Relaxed structures from a DFT study of an adlayer of atomic Mo on Mo/Si-terminated tetragonal MoSi2(110)

They can include metastable forms and reference structures, such as a clean host or a free molecule. Learned potentials proposed many of the starting structures, and made any amorphous part.

A slab (Mo44Si56), relaxed in rev-vdW-DF2 with the first 42 atoms held:
100
Lattice="12.0174 0 0 -6.0044 10.4182 0 0 0 22.5" pbc="T T F"
Si 10.746 0.245 6
Mo 8.155 0.744 6
Si 5.564 1.243 6
Si 3.021 1.733 6
Mo 0.43 2.232 6
Si 9.857 2.732 6
Si 7.314 3.222 6
Mo 4.723 3.721 6
Si 2.132 4.22 6
Si -0.411 4.71 6
Mo -3.002 5.209 6
Si 6.424 5.708 6
Si 3.881 6.198 6
Mo 1.29 6.697 6
Si -1.301 7.197 6
Si -3.844 7.686 6
Mo 5.583 8.186 6
Si 2.992 8.685 6
Si 0.449 9.175 6
Mo -2.142 9.674 6
Si -4.733 10.173 6
Mo 0 0 8.274
Si 9.426 0.499 8.274
Si 6.884 0.989 8.274
Mo 4.293 1.488 8.274
Si 1.702 1.988 8.274
Si -0.841 2.477 8.274
Mo 8.585 2.977 8.274
Si 5.994 3.476 8.274
Si 3.451 3.966 8.274
Mo 0.86 4.465 8.274
Si -1.731 4.964 8.274
Si 7.744 5.454 8.274
Mo 5.153 5.953 8.274
Si 2.562 6.452 8.274
Si 0.019 6.942 8.274
Mo -2.572 7.441 8.274
Si 6.854 7.941 8.274
Si 4.312 8.431 8.274
Mo 1.721 8.93 8.274
Si -0.871 9.429 8.274
Si -3.413 9.919 8.274
Si 5.58 1.246 10.535
Si 3.004 1.744 10.528
Mo 0.42 2.225 10.548
Mo 4.721 3.719 10.537
Si -0.415 4.7 10.537
Mo 9.015 5.199 10.518
Si 6.439 5.711 10.508
Si 3.861 6.21 10.541
Mo 1.281 6.688 10.53
Si -1.278 7.208 10.507
Si -3.858 7.714 10.515
Mo 5.582 8.189 10.524
Mo -2.137 9.706 10.533
Si 10.75 0.226 10.59
Mo 8.165 0.747 10.586
Si 9.847 2.735 10.56
Si 7.302 3.232 10.591
Si 2.127 4.222 10.564
Si 2.999 8.668 10.6
Si 0.458 9.165 10.561
Si -4.735 10.165 10.589
Mo 5.207 6.001 12.688
Mo -2.57 7.425 12.65
Mo 0 0.028 12.804
Si 6.866 0.869 12.805
Mo 4.281 1.471 12.758
Si 1.717 1.893 12.824
Si -0.887 2.423 12.813
Si 5.972 3.515 12.839
Si 3.482 4.084 12.777
Mo 0.846 4.442 12.795
Si -1.747 5.072 12.753
Si 7.756 5.559 12.774
Si 0.002 6.838 12.802
Mo 1.716 8.873 12.84
Si -0.875 9.48 12.804
Si 9.457 0.577 12.867
Mo 8.549 2.976 12.854
Si 6.877 7.947 12.856
Si 4.326 8.345 12.887
Si -3.425 9.96 12.896
Si 2.572 6.412 13.05
Mo -0.627 8.099 14.835
Mo 6.361 2.045 14.87
Mo 2.784 3.05 14.856
Mo -1.392 3.935 14.889
Mo 6.757 4.877 14.921
Mo 3.671 9.683 14.894
Mo 4.115 0.341 14.979
Mo 0.402 2.257 14.985
Mo -2.894 6.268 14.979
Mo -3.74 8.563 14.951
Mo 3.938 5.46 15.129
Mo 0.694 5.563 15.11
Mo 5.741 7.171 15.108
Mo 8.899 1.871 15.182
Mo 1.107 9.976 15.24
Mo 2.301 7.489 15.35

A slab (Mo44Si56), relaxed in rev-vdW-DF2 with the first 42 atoms held:
100
Lattice="12.0174 0 0 -6.0044 10.4182 0 0 0 22.5" pbc="T T F"
Si 10.746 0.245 6
Mo 8.155 0.744 6
Si 5.564 1.243 6
Si 3.021 1.733 6
Mo 0.43 2.232 6
Si 9.857 2.732 6
Si 7.314 3.222 6
Mo 4.723 3.721 6
Si 2.132 4.22 6
Si -0.411 4.71 6
Mo -3.002 5.209 6
Si 6.424 5.708 6
Si 3.881 6.198 6
Mo 1.29 6.697 6
Si -1.301 7.197 6
Si -3.844 7.686 6
Mo 5.583 8.186 6
Si 2.992 8.685 6
Si 0.449 9.175 6
Mo -2.142 9.674 6
Si -4.733 10.173 6
Mo 0 0 8.274
Si 9.426 0.499 8.274
Si 6.884 0.989 8.274
Mo 4.293 1.488 8.274
Si 1.702 1.988 8.274
Si -0.841 2.477 8.274
Mo 8.585 2.977 8.274
Si 5.994 3.476 8.274
Si 3.451 3.966 8.274
Mo 0.86 4.465 8.274
Si -1.731 4.964 8.274
Si 7.744 5.454 8.274
Mo 5.153 5.953 8.274
Si 2.562 6.452 8.274
Si 0.019 6.942 8.274
Mo -2.572 7.441 8.274
Si 6.854 7.941 8.274
Si 4.312 8.431 8.274
Mo 1.721 8.93 8.274
Si -0.871 9.429 8.274
Si -3.413 9.919 8.274
Si 10.718 0.23 10.506
Mo 8.162 0.755 10.527
Si 5.585 1.225 10.537
Si 3.004 1.729 10.509
Mo 0.429 2.23 10.498
Si 9.859 2.743 10.528
Mo 4.723 3.72 10.538
Si -0.415 4.717 10.531
Mo -2.993 5.219 10.546
Si 6.437 5.703 10.539
Si 3.864 6.198 10.544
Mo 5.58 8.161 10.541
Mo -2.136 9.673 10.526
Si -4.715 10.14 10.515
Si 7.317 3.226 10.56
Si 2.142 4.221 10.561
Mo 1.283 6.701 10.569
Si -1.291 7.223 10.62
Si -3.841 7.698 10.613
Si 2.982 8.685 10.576
Si 0.449 9.184 10.611
Mo -0.011 0.032 12.646
Mo 4.241 1.433 12.684
Si -0.826 2.381 12.723
Mo 0.871 4.456 12.744
Mo 5.152 5.941 12.74
Si 9.432 0.611 12.791
Si 1.683 1.886 12.759
Mo 8.605 3.013 12.79
Si 5.96 3.364 12.76
Si 3.436 3.993 12.838
Si -1.67 5.055 12.803
Si 7.736 5.551 12.821
Mo -2.569 7.431 12.827
Si 4.287 8.369 12.832
Mo 1.742 9.012 12.844
Si -3.446 9.915 12.835
Si 2.583 6.441 12.923
Si -0.886 9.496 12.929
Si 6.866 1.044 13.001
Si 0.02 6.857 12.966
Si 6.824 7.868 12.968
Mo -1.158 3.521 14.835
Mo 2.696 2.698 14.874
Mo 6.608 4.388 14.871
Mo -4.794 9.336 14.948
Mo 4.153 9.884 14.866
Mo 0.282 1.183 14.977
Mo 9.038 5.117 14.969
Mo -0.002 8.279 14.993
Mo 3.718 0.33 15.07
Mo 8.867 1.935 15.136
Mo 5.496 2.063 15.116
Mo 4.064 5.052 15.145
Mo 1.5 5.436 15.057
Mo 5.174 7.394 15.105
Mo 2.415 7.711 15.206
Mo 7.225 0.014 15.287

A slab (Mo44Si56), relaxed in rev-vdW-DF2 with the first 42 atoms held:
100
Lattice="12.0174 0 0 -6.0044 10.4182 0 0 0 22.5" pbc="T T F"
Si 10.746 0.245 6
Mo 8.155 0.744 6
Si 5.564 1.243 6
Si 3.021 1.733 6
Mo 0.43 2.232 6
Si 9.857 2.732 6
Si 7.314 3.222 6
Mo 4.723 3.721 6
Si 2.132 4.22 6
Si -0.411 4.71 6
Mo -3.002 5.209 6
Si 6.424 5.708 6
Si 3.881 6.198 6
Mo 1.29 6.697 6
Si -1.301 7.197 6
Si -3.844 7.686 6
Mo 5.583 8.186 6
Si 2.992 8.685 6
Si 0.449 9.175 6
Mo -2.142 9.674 6
Si -4.733 10.173 6
Mo 0 0 8.274
Si 9.426 0.499 8.274
Si 6.884 0.989 8.274
Mo 4.293 1.488 8.274
Si 1.702 1.988 8.274
Si -0.841 2.477 8.274
Mo 8.585 2.977 8.274
Si 5.994 3.476 8.274
Si 3.451 3.966 8.274
Mo 0.86 4.465 8.274
Si -1.731 4.964 8.274
Si 7.744 5.454 8.274
Mo 5.153 5.953 8.274
Si 2.562 6.452 8.274
Si 0.019 6.942 8.274
Mo -2.572 7.441 8.274
Si 6.854 7.941 8.274
Si 4.312 8.431 8.274
Mo 1.721 8.93 8.274
Si -0.871 9.429 8.274
Si -3.413 9.919 8.274
Si 10.718 0.23 10.506
Mo 8.162 0.755 10.527
Si 5.585 1.225 10.536
Si 3.004 1.729 10.509
Mo 0.43 2.23 10.498
Si 9.859 2.743 10.528
Mo 4.722 3.72 10.538
Si -0.415 4.717 10.531
Mo -2.993 5.218 10.546
Si 6.437 5.703 10.539
Si 3.864 6.198 10.544
Mo 5.58 8.161 10.542
Mo -2.136 9.673 10.526
Si -4.715 10.14 10.515
Si 7.317 3.226 10.56
Si 2.142 4.221 10.561
Mo 1.283 6.701 10.569
Si -1.291 7.223 10.62
Si -3.841 7.698 10.612
Si 2.982 8.684 10.576
Si 0.449 9.184 10.611
Mo -0.011 0.032 12.645
Mo 4.242 1.433 12.684
Si -0.826 2.381 12.722
Mo 0.871 4.455 12.744
Mo 5.152 5.941 12.74
Si 9.432 0.611 12.792
Si 1.683 1.886 12.76
Mo 8.606 3.014 12.79
Si 5.96 3.364 12.761
Si 3.436 3.991 12.839
Si -1.67 5.055 12.803
Si 7.735 5.552 12.821
Mo -2.569 7.431 12.826
Si 4.287 8.369 12.831
Mo 1.741 9.012 12.843
Si -3.445 9.916 12.836
Si 2.583 6.441 12.922
Si -0.885 9.496 12.928
Si 6.865 1.044 12.999
Si 0.02 6.857 12.968
Si 6.824 7.869 12.965
Mo -1.16 3.521 14.836
Mo 2.7 2.694 14.876
Mo 6.608 4.39 14.871
Mo -4.796 9.335 14.947
Mo 4.156 9.883 14.866
Mo 0.28 1.184 14.977
Mo 9.037 5.12 14.969
Mo -0.003 8.282 14.994
Mo 3.723 0.327 15.07
Mo 8.868 1.935 15.135
Mo 5.495 2.064 15.116
Mo 4.063 5.052 15.145
Mo 1.504 5.436 15.058
Mo 5.182 7.398 15.104
Mo 2.414 7.71 15.204
Mo 7.224 0.012 15.285

A slab (Mo49Si56), relaxed in rev-vdW-DF2 with the first 42 atoms held:
105
Lattice="12.0174 0 0 -6.0044 10.4182 0 0 0 22.5" pbc="T T F"
Si 10.746 0.245 6
Mo 8.155 0.744 6
Si 5.564 1.243 6
Si 3.021 1.733 6
Mo 0.43 2.232 6
Si 9.857 2.732 6
Si 7.314 3.222 6
Mo 4.723 3.721 6
Si 2.132 4.22 6
Si -0.411 4.71 6
Mo -3.002 5.209 6
Si 6.424 5.708 6
Si 3.881 6.198 6
Mo 1.29 6.697 6
Si -1.301 7.197 6
Si -3.844 7.686 6
Mo 5.583 8.186 6
Si 2.992 8.685 6
Si 0.449 9.175 6
Mo -2.142 9.674 6
Si -4.733 10.173 6
Mo 0 0 8.274
Si 9.426 0.499 8.274
Si 6.884 0.989 8.274
Mo 4.293 1.488 8.274
Si 1.702 1.988 8.274
Si -0.841 2.477 8.274
Mo 8.585 2.977 8.274
Si 5.994 3.476 8.274
Si 3.451 3.966 8.274
Mo 0.86 4.465 8.274
Si -1.731 4.964 8.274
Si 7.744 5.454 8.274
Mo 5.153 5.953 8.274
Si 2.562 6.452 8.274
Si 0.019 6.942 8.274
Mo -2.572 7.441 8.274
Si 6.854 7.941 8.274
Si 4.312 8.431 8.274
Mo 1.721 8.93 8.274
Si -0.871 9.429 8.274
Si -3.413 9.919 8.274
Mo 8.156 0.744 10.536
Mo 0.431 2.232 10.536
Mo 4.723 3.72 10.536
Mo -3.002 5.209 10.536
Mo 1.291 6.697 10.536
Mo 5.583 8.185 10.536
Mo -2.141 9.674 10.536
Si 10.741 0.249 10.555
Si 5.57 1.239 10.555
Si 3.017 1.737 10.555
Si 9.863 2.728 10.555
Si 7.309 3.225 10.555
Si 2.138 4.216 10.555
Si -0.416 4.713 10.555
Si 6.43 5.704 10.554
Si 3.877 6.202 10.555
Si -1.294 7.193 10.555
Si -3.848 7.69 10.555
Si 2.998 8.681 10.555
Si 0.444 9.178 10.555
Si -4.727 10.169 10.555
Mo 0.001 -0.001 12.778
Si 9.388 0.404 12.81
Si 6.926 1.085 12.809
Mo 4.294 1.488 12.778
Si 1.662 1.892 12.809
Si -0.8 2.573 12.81
Mo 8.587 2.977 12.778
Si 5.955 3.38 12.81
Si 3.493 4.061 12.812
Mo 0.862 4.465 12.778
Si -1.769 4.869 12.812
Si 7.786 5.55 12.809
Mo 5.154 5.952 12.778
Si 2.523 6.357 12.809
Si 0.061 7.038 12.809
Mo -2.57 7.442 12.778
Si 6.815 7.845 12.808
Si 4.353 8.526 12.811
Mo 1.722 8.93 12.778
Si -0.909 9.334 12.811
Si -3.372 10.014 12.81
Mo 6.011 0.002 14.819
Mo 10.303 1.488 14.82
Mo 2.578 2.973 14.82
Mo 6.873 4.465 14.818
Mo -0.852 5.956 14.82
Mo 3.439 7.439 14.82
Mo -4.286 8.927 14.818
Mo 3.437 0.502 15.312
Mo 0.857 0.981 15.31
Mo 7.732 1.994 15.31
Mo 5.152 2.473 15.312
Mo 0.007 3.481 15.311
Mo 9.446 3.963 15.314
Mo 4.298 4.966 15.314
Mo 1.72 5.447 15.31
Mo -3.425 6.458 15.311
Mo 6.012 6.936 15.31
Mo 0.868 7.947 15.31
Mo -1.711 8.428 15.313
Mo 5.158 9.432 15.313
Mo 2.58 9.914 15.312

A slab (Mo49Si56), relaxed in rev-vdW-DF2 with the first 42 atoms held:
105
Lattice="12.0174 0 0 -6.0044 10.4182 0 0 0 22.5" pbc="T T F"
Si 10.746 0.245 6
Mo 8.155 0.744 6
Si 5.564 1.243 6
Si 3.021 1.733 6
Mo 0.43 2.232 6
Si 9.857 2.732 6
Si 7.314 3.222 6
Mo 4.723 3.721 6
Si 2.132 4.22 6
Si -0.411 4.71 6
Mo -3.002 5.209 6
Si 6.424 5.708 6
Si 3.881 6.198 6
Mo 1.29 6.697 6
Si -1.301 7.197 6
Si -3.844 7.686 6
Mo 5.583 8.186 6
Si 2.992 8.685 6
Si 0.449 9.175 6
Mo -2.142 9.674 6
Si -4.733 10.173 6
Mo 0 0 8.274
Si 9.426 0.499 8.274
Si 6.884 0.989 8.274
Mo 4.293 1.488 8.274
Si 1.702 1.988 8.274
Si -0.841 2.477 8.274
Mo 8.585 2.977 8.274
Si 5.994 3.476 8.274
Si 3.451 3.966 8.274
Mo 0.86 4.465 8.274
Si -1.731 4.964 8.274
Si 7.744 5.454 8.274
Mo 5.153 5.953 8.274
Si 2.562 6.452 8.274
Si 0.019 6.942 8.274
Mo -2.572 7.441 8.274
Si 6.854 7.941 8.274
Si 4.312 8.431 8.274
Mo 1.721 8.93 8.274
Si -0.871 9.429 8.274
Si -3.413 9.919 8.274
Mo 0.452 2.23 10.535
Si 9.888 2.718 10.53
Si 7.303 3.217 10.522
Mo 4.713 3.715 10.548
Mo 9.011 5.194 10.503
Si 6.438 5.714 10.541
Si 3.856 6.198 10.544
Mo 1.276 6.7 10.536
Si -1.289 7.194 10.517
Si -3.873 7.674 10.517
Mo 5.57 8.182 10.53
Mo -2.136 9.692 10.527
Si -4.729 10.162 10.535
Si 10.761 0.245 10.578
Mo 8.156 0.724 10.555
Si 5.564 1.239 10.595
Si 3.039 1.737 10.572
Si 2.122 4.24 10.589
Si -0.42 4.706 10.556
Si 2.993 8.675 10.563
Si 0.444 9.178 10.57
Mo -2.583 7.466 12.646
Si 1.721 1.969 12.716
Mo 8.598 2.997 12.678
Si 6.033 3.548 12.73
Mo 5.159 5.965 12.73
Si -3.44 9.786 12.725
Mo 0.065 0.022 12.8
Si 9.458 0.614 12.776
Mo 0.805 4.53 12.818
Si -1.771 4.851 12.783
Si 7.757 5.454 12.849
Si 0.003 7.051 12.768
Si 4.298 8.323 12.798
Mo 1.739 8.933 12.823
Si 6.869 0.883 12.865
Mo 4.326 1.557 12.88
Si 3.457 4.059 12.851
Si 2.533 6.417 13.011
Si 6.855 7.944 12.968
Si -0.898 9.427 12.951
Si -0.831 2.471 13.051
Mo 6.682 2.406 14.848
Mo -1.157 6.162 14.802
Mo 4.05 9.767 14.828
Mo 2.457 0.574 14.877
Mo 2.221 3.118 14.877
Mo 8.891 4.271 15.115
Mo 6.29 4.853 15.095
Mo 8.074 6.823 15.106
Mo -2.405 8.592 15.098
Mo 9.358 1.919 15.187
Mo 5.251 7.309 15.186
Mo 0.327 8.239 15.242
Mo 4.988 0.302 15.282
Mo -0.082 1.268 15.317
Mo -0.416 3.689 15.327
Mo 3.925 5.16 15.287
Mo 2.605 7.667 15.273
Mo -5.258 9.192 15.339
Mo 1.54 10.346 15.313
Mo 1.338 5.535 15.426
Mo 4.428 2.641 15.961

A slab (Mo49Si56), relaxed in rev-vdW-DF2 with the first 42 atoms held:
105
Lattice="12.0174 0 0 -6.0044 10.4182 0 0 0 22.5" pbc="T T F"
Si 10.746 0.245 6
Mo 8.155 0.744 6
Si 5.564 1.243 6
Si 3.021 1.733 6
Mo 0.43 2.232 6
Si 9.857 2.732 6
Si 7.314 3.222 6
Mo 4.723 3.721 6
Si 2.132 4.22 6
Si -0.411 4.71 6
Mo -3.002 5.209 6
Si 6.424 5.708 6
Si 3.881 6.198 6
Mo 1.29 6.697 6
Si -1.301 7.197 6
Si -3.844 7.686 6
Mo 5.583 8.186 6
Si 2.992 8.685 6
Si 0.449 9.175 6
Mo -2.142 9.674 6
Si -4.733 10.173 6
Mo 0 0 8.274
Si 9.426 0.499 8.274
Si 6.884 0.989 8.274
Mo 4.293 1.488 8.274
Si 1.702 1.988 8.274
Si -0.841 2.477 8.274
Mo 8.585 2.977 8.274
Si 5.994 3.476 8.274
Si 3.451 3.966 8.274
Mo 0.86 4.465 8.274
Si -1.731 4.964 8.274
Si 7.744 5.454 8.274
Mo 5.153 5.953 8.274
Si 2.562 6.452 8.274
Si 0.019 6.942 8.274
Mo -2.572 7.441 8.274
Si 6.854 7.941 8.274
Si 4.312 8.431 8.274
Mo 1.721 8.93 8.274
Si -0.871 9.429 8.274
Si -3.413 9.919 8.274
Mo 8.154 0.743 10.536
Mo 0.43 2.233 10.536
Mo 4.723 3.722 10.537
Mo -3.003 5.209 10.536
Mo 1.29 6.697 10.536
Mo 5.583 8.187 10.536
Mo -2.143 9.674 10.536
Si 10.741 0.249 10.554
Si 5.57 1.239 10.556
Si 3.015 1.738 10.555
Si 9.861 2.727 10.554
Si 7.307 3.225 10.556
Si 2.136 4.217 10.554
Si -0.416 4.713 10.554
Si 6.43 5.705 10.556
Si 3.876 6.203 10.555
Si -1.295 7.193 10.555
Si -3.851 7.691 10.556
Si 2.996 8.681 10.554
Si 0.443 9.178 10.556
Si -4.728 10.17 10.555
Mo 0.001 0.003 12.779
Si 9.383 0.402 12.802
Si 6.921 1.083 12.819
Mo 4.293 1.49 12.777
Si 1.662 1.894 12.817
Si -0.801 2.574 12.808
Mo 8.583 2.973 12.778
Si 5.954 3.382 12.814
Si 3.492 4.064 12.8
Mo 0.86 4.465 12.779
Si -1.774 4.868 12.801
Si 7.782 5.549 12.813
Mo 5.154 5.957 12.778
Si 2.52 6.358 12.811
Si 0.056 7.037 12.816
Mo -2.573 7.44 12.776
Si 6.815 7.848 12.821
Si 4.353 8.528 12.803
Mo 1.719 8.927 12.778
Si -0.912 9.333 12.809
Si -3.373 10.016 12.805
Mo 10.3 1.48 14.81
Mo 2.578 2.998 14.818
Mo 6.868 4.465 14.828
Mo -0.859 5.932 14.819
Mo 3.438 7.45 14.814
Mo -4.284 8.949 14.825
Mo 0.002 10.402 14.827
Mo 3.444 0.521 15.3
Mo 0.864 1.002 15.326
Mo 7.725 1.979 15.322
Mo 5.15 2.474 15.312
Mo -0.002 3.474 15.316
Mo 9.431 3.946 15.301
Mo 4.304 4.984 15.298
Mo 1.72 5.457 15.317
Mo -3.429 6.457 15.311
Mo 6.015 6.952 15.322
Mo 0.853 7.93 15.323
Mo -1.725 8.413 15.301
Mo 5.161 9.443 15.306
Mo 2.575 9.904 15.302

A slab (Mo50Si56), relaxed in rev-vdW-DF2 with the first 42 atoms held:
106
Lattice="12.0174 0 0 -6.0044 10.4182 0 0 0 22.5" pbc="T T F"
Si 10.746 0.245 6
Mo 8.155 0.744 6
Si 5.564 1.243 6
Si 3.021 1.733 6
Mo 0.43 2.232 6
Si 9.857 2.732 6
Si 7.314 3.222 6
Mo 4.723 3.721 6
Si 2.132 4.22 6
Si -0.411 4.71 6
Mo -3.002 5.209 6
Si 6.424 5.708 6
Si 3.881 6.198 6
Mo 1.29 6.697 6
Si -1.301 7.197 6
Si -3.844 7.686 6
Mo 5.583 8.186 6
Si 2.992 8.685 6
Si 0.449 9.175 6
Mo -2.142 9.674 6
Si -4.733 10.173 6
Mo 0 0 8.274
Si 9.426 0.499 8.274
Si 6.884 0.989 8.274
Mo 4.293 1.488 8.274
Si 1.702 1.988 8.274
Si -0.841 2.477 8.274
Mo 8.585 2.977 8.274
Si 5.994 3.476 8.274
Si 3.451 3.966 8.274
Mo 0.86 4.465 8.274
Si -1.731 4.964 8.274
Si 7.744 5.454 8.274
Mo 5.153 5.953 8.274
Si 2.562 6.452 8.274
Si 0.019 6.942 8.274
Mo -2.572 7.441 8.274
Si 6.854 7.941 8.274
Si 4.312 8.431 8.274
Mo 1.721 8.93 8.274
Si -0.871 9.429 8.274
Si -3.413 9.919 8.274
Mo 4.719 3.688 10.535
Si -0.377 4.7 10.508
Mo 9.021 5.193 10.491
Si 6.43 5.703 10.454
Si 3.875 6.205 10.454
Mo 1.284 6.715 10.491
Si -1.335 7.208 10.508
Mo 5.585 8.22 10.535
Si 10.766 0.245 10.61
Mo 8.155 0.745 10.583
Si 5.543 1.244 10.611
Si 3.026 1.729 10.643
Mo 0.435 2.227 10.594
Si 9.854 2.716 10.574
Si 7.319 3.199 10.564
Si 2.136 4.211 10.552
Si -3.849 7.697 10.551
Si 2.986 8.708 10.564
Si 0.451 9.192 10.574
Mo -2.148 9.68 10.594
Si -4.739 10.178 10.643
Si -1.704 4.984 12.61
Si 7.71 5.429 12.599
Mo 5.152 5.954 12.588
Si 2.594 6.479 12.599
Si -0.01 6.925 12.61
Si 9.445 0.467 12.828
Si 6.863 1.023 12.828
Si -0.815 2.618 12.836
Si 6.015 3.589 12.811
Si 3.49 4.091 12.78
Mo 0.89 4.533 12.821
Mo -2.603 7.375 12.821
Si 6.813 7.817 12.78
Si 4.289 8.32 12.811
Si -0.899 9.29 12.836
Si 1.717 2.066 12.904
Mo 8.595 3.005 12.87
Mo 1.708 8.903 12.87
Si -3.431 9.843 12.904
Mo 4.299 1.525 13
Mo 6.004 10.383 13
Mo 2.145 0.745 15.005
Mo 10.38 1.699 14.973
Mo 6.475 2.666 15.032
Mo 2.821 3.529 15.039
Mo -1.607 4.792 14.989
Mo 7.72 5.454 15.01
Mo 2.583 6.454 15.01
Mo -0.108 7.117 14.989
Mo -4.534 8.38 15.037
Mo 3.829 9.242 15.032
Mo -0.077 10.209 14.972
Mo 8.154 0.745 15.057
Mo 4.993 4.699 15.069
Mo 5.311 7.209 15.069
Mo 0.445 2.908 15.177
Mo -2.159 9 15.177
Mo 4.343 1.634 15.827
Mo 5.96 10.274 15.827
Mo 8.696 3.441 16.161
Mo 1.607 8.468 16.161
Mo 0.815 5.161 16.304
Mo -2.529 6.747 16.304

A slab (Mo50Si56), relaxed in rev-vdW-DF2 with the first 42 atoms held:
106
Lattice="12.0174 0 0 -6.0044 10.4182 0 0 0 22.5" pbc="T T F"
Si 10.746 0.245 6
Mo 8.155 0.744 6
Si 5.564 1.243 6
Si 3.021 1.733 6
Mo 0.43 2.232 6
Si 9.857 2.732 6
Si 7.314 3.222 6
Mo 4.723 3.721 6
Si 2.132 4.22 6
Si -0.411 4.71 6
Mo -3.002 5.209 6
Si 6.424 5.708 6
Si 3.881 6.198 6
Mo 1.29 6.697 6
Si -1.301 7.197 6
Si -3.844 7.686 6
Mo 5.583 8.186 6
Si 2.992 8.685 6
Si 0.449 9.175 6
Mo -2.142 9.674 6
Si -4.733 10.173 6
Mo 0 0 8.274
Si 9.426 0.499 8.274
Si 6.884 0.989 8.274
Mo 4.293 1.488 8.274
Si 1.702 1.988 8.274
Si -0.841 2.477 8.274
Mo 8.585 2.977 8.274
Si 5.994 3.476 8.274
Si 3.451 3.966 8.274
Mo 0.86 4.465 8.274
Si -1.731 4.964 8.274
Si 7.744 5.454 8.274
Mo 5.153 5.953 8.274
Si 2.562 6.452 8.274
Si 0.019 6.942 8.274
Mo -2.572 7.441 8.274
Si 6.854 7.941 8.274
Si 4.312 8.431 8.274
Mo 1.721 8.93 8.274
Si -0.871 9.429 8.274
Si -3.413 9.919 8.274
Si 2.104 4.222 10.443
Si 5.573 1.248 10.527
Si 3.011 1.726 10.524
Mo 0.429 2.194 10.534
Si 9.872 2.742 10.533
Si 7.337 3.228 10.499
Mo 4.743 3.731 10.475
Si -0.452 4.718 10.523
Mo 9.007 5.212 10.517
Si -1.298 7.177 10.535
Si -3.856 7.675 10.541
Si 10.752 0.243 10.621
Mo 8.164 0.718 10.565
Si 6.435 5.715 10.601
Si 3.884 6.214 10.561
Mo 1.3 6.727 10.55
Mo 5.565 8.194 10.618
Si 2.982 8.687 10.633
Si 0.465 9.174 10.608
Mo -2.146 9.684 10.56
Si -4.752 10.169 10.611
Si 3.432 4.002 12.481
Si 6.062 3.518 12.645
Mo 0.875 4.441 12.633
Mo 4.309 1.573 12.729
Si -0.818 2.58 12.74
Mo 8.599 2.982 12.718
Mo -2.563 7.415 12.716
Si 6.839 1.071 12.788
Si 1.777 2.071 12.806
Si 2.498 6.314 12.825
Si -0.034 6.845 12.788
Si 6.881 7.826 12.827
Si -0.874 9.484 12.781
Si -3.409 9.89 12.789
Si 9.419 0.557 12.854
Mo 5.14 5.876 12.935
Si 4.273 8.376 12.896
Mo 1.7 8.959 13.021
Mo 0.025 0.053 13.068
Si -1.716 4.936 13.099
Si 7.771 5.421 13.053
Mo 3.109 3.809 14.832
Mo 2.522 0.788 14.929
Mo -0.658 8.147 14.862
Mo 5.427 0.47 15.003
Mo 7.875 1.19 15.039
Mo 10.276 2.019 14.98
Mo 0.615 2.819 15.023
Mo 3.127 7.032 15.044
Mo 5.681 7.939 15.044
Mo -3.663 8.436 14.962
Mo 3.812 9.767 15.033
Mo 5.756 3.19 15.07
Mo 0.756 5.786 15.053
Mo 8.547 3.962 15.195
Mo -2.18 6.118 15.333
Mo 6.978 5.886 15.483
Mo 0.201 0.064 15.822
Mo 1.56 8.833 15.847
Mo 4.718 5.305 16.163
Mo -0.824 4.271 16.362
Mo 3.833 2.204 16.502
Mo -2.121 9.523 16.48

A slab (Mo50Si56), relaxed in rev-vdW-DF2 with the first 42 atoms held:
106
Lattice="12.0174 0 0 -6.0044 10.4182 0 0 0 22.5" pbc="T T F"
Si 10.746 0.245 6
Mo 8.155 0.744 6
Si 5.564 1.243 6
Si 3.021 1.733 6
Mo 0.43 2.232 6
Si 9.857 2.732 6
Si 7.314 3.222 6
Mo 4.723 3.721 6
Si 2.132 4.22 6
Si -0.411 4.71 6
Mo -3.002 5.209 6
Si 6.424 5.708 6
Si 3.881 6.198 6
Mo 1.29 6.697 6
Si -1.301 7.197 6
Si -3.844 7.686 6
Mo 5.583 8.186 6
Si 2.992 8.685 6
Si 0.449 9.175 6
Mo -2.142 9.674 6
Si -4.733 10.173 6
Mo 0 0 8.274
Si 9.426 0.499 8.274
Si 6.884 0.989 8.274
Mo 4.293 1.488 8.274
Si 1.702 1.988 8.274
Si -0.841 2.477 8.274
Mo 8.585 2.977 8.274
Si 5.994 3.476 8.274
Si 3.451 3.966 8.274
Mo 0.86 4.465 8.274
Si -1.731 4.964 8.274
Si 7.744 5.454 8.274
Mo 5.153 5.953 8.274
Si 2.562 6.452 8.274
Si 0.019 6.942 8.274
Mo -2.572 7.441 8.274
Si 6.854 7.941 8.274
Si 4.312 8.431 8.274
Mo 1.721 8.93 8.274
Si -0.871 9.429 8.274
Si -3.413 9.919 8.274
Mo 4.721 3.685 10.544
Si 2.124 4.21 10.547
Mo 9.024 5.186 10.526
Si 6.446 5.693 10.491
Si 3.891 6.193 10.471
Mo 1.29 6.697 10.493
Si -1.31 7.202 10.471
Si -3.866 7.702 10.491
Mo 5.574 8.209 10.526
Si 0.456 9.185 10.547
Mo -2.14 9.71 10.544
Si 10.758 0.245 10.602
Mo 8.158 0.752 10.595
Si 5.554 1.246 10.606
Si 3.031 1.73 10.605
Mo 0.427 2.224 10.595
Si 9.844 2.732 10.602
Si 7.327 3.212 10.594
Si -0.404 4.701 10.558
Si 2.985 8.694 10.558
Si -4.746 10.183 10.593
Mo 5.176 5.931 12.641
Si 2.596 6.453 12.609
Si -0.016 6.942 12.609
Mo -2.595 7.464 12.641
Si 7.766 5.517 12.726
Si 6.832 7.878 12.726
Si 9.432 0.408 12.836
Si 6.859 0.97 12.838
Si 1.726 2.006 12.838
Si -0.847 2.568 12.836
Si 6.006 3.562 12.821
Si 3.471 4.072 12.778
Mo 0.874 4.497 12.839
Si -1.714 5.078 12.814
Si 4.295 8.317 12.815
Mo 1.706 8.898 12.839
Si -0.89 9.323 12.778
Si -3.426 9.832 12.821
Mo 4.292 1.488 12.981
Mo 8.581 3.014 12.97
Mo 6.017 10.381 12.97
Mo 2.205 0.549 14.983
Mo 10.301 1.488 14.99
Mo 6.379 2.427 14.983
Mo 2.68 3.403 15.024
Mo 2.59 6.409 15.013
Mo -0.012 6.986 15.012
Mo -0.1 9.99 15.024
Mo 8.096 0.526 15.092
Mo 0.488 2.449 15.092
Mo -1.19 4.325 15.09
Mo 4.794 4.462 15.099
Mo 7.195 5.155 15.086
Mo -2.681 6.248 15.08
Mo 5.26 7.146 15.08
Mo -4.616 8.239 15.086
Mo -2.214 8.932 15.1
Mo 3.769 9.068 15.091
Mo 4.292 1.488 15.911
Mo 8.649 3.318 15.904
Mo 5.948 10.075 15.904
Mo 1.072 4.991 16.332
Mo 1.506 8.403 16.333
